Relaxed crystal structures

FeF3 (Imma), relaxed in r2SCAN+U:
{"group": "Imma", "cell": {"a": 5.455, "b": 7.473, "c": 5.272}, "sites": [["Fe", "4a", 0, 0, 0], ["F", "4e", 0, 0.25, 0.0944], ["F", "8g", 0.25, -0.0471, 0.25]]}

FeF3 (C2221), relaxed in r2SCAN+U:
{"group": "C222_1", "cell": {"a": 9.034, "b": 5.06, "c": 5.091}, "sites": [["Fe", "4a", 0.3122, 0, 0], ["F", "4a", 0.509, 0, 0], ["F", "8c", 0.2819, 0.3093, 0.2234]]}

FeF2 (C2/m), relaxed in r2SCAN+U:
{"group": "C2/m", "cell": {"a": 5.532, "b": 3.334, "c": 4.184, "beta": 90.92}, "sites": [["Fe", "2a", 0, 0, 0], ["F", "4i", 0.3286, 0, 0.2196]]}

FeF2 (Imma), relaxed in r2SCAN+U:
{"group": "Imma", "cell": {"a": 4.149, "b": 7.274, "c": 7.412}, "sites": [["Fe", "4e", 0, 0.25, 0.0883], ["F", "4a", 0, 0, 0], ["F", "4e", 0, 0.25, 0.3683]]}

FeF2 (I-42d), relaxed in r2SCAN+U:
{"group": "I-42d", "cell": {"a": 4.017, "c": 11.202}, "sites": [["Fe", "4a", 0, 0, 0], ["F", "8d", 0.2346, 0.25, 0.125]]}

FeF3 (Cmcm), relaxed in r2SCAN+U:
{"group": "Cmcm", "cell": {"a": 3.028, "b": 9.553, "c": 7.5}, "sites": [["Fe", "4a", 0, 0, 0], ["F", "4c", 0, 0.0486, 0.25], ["F", "8f", 0, 0.6253, 0.9583]]}
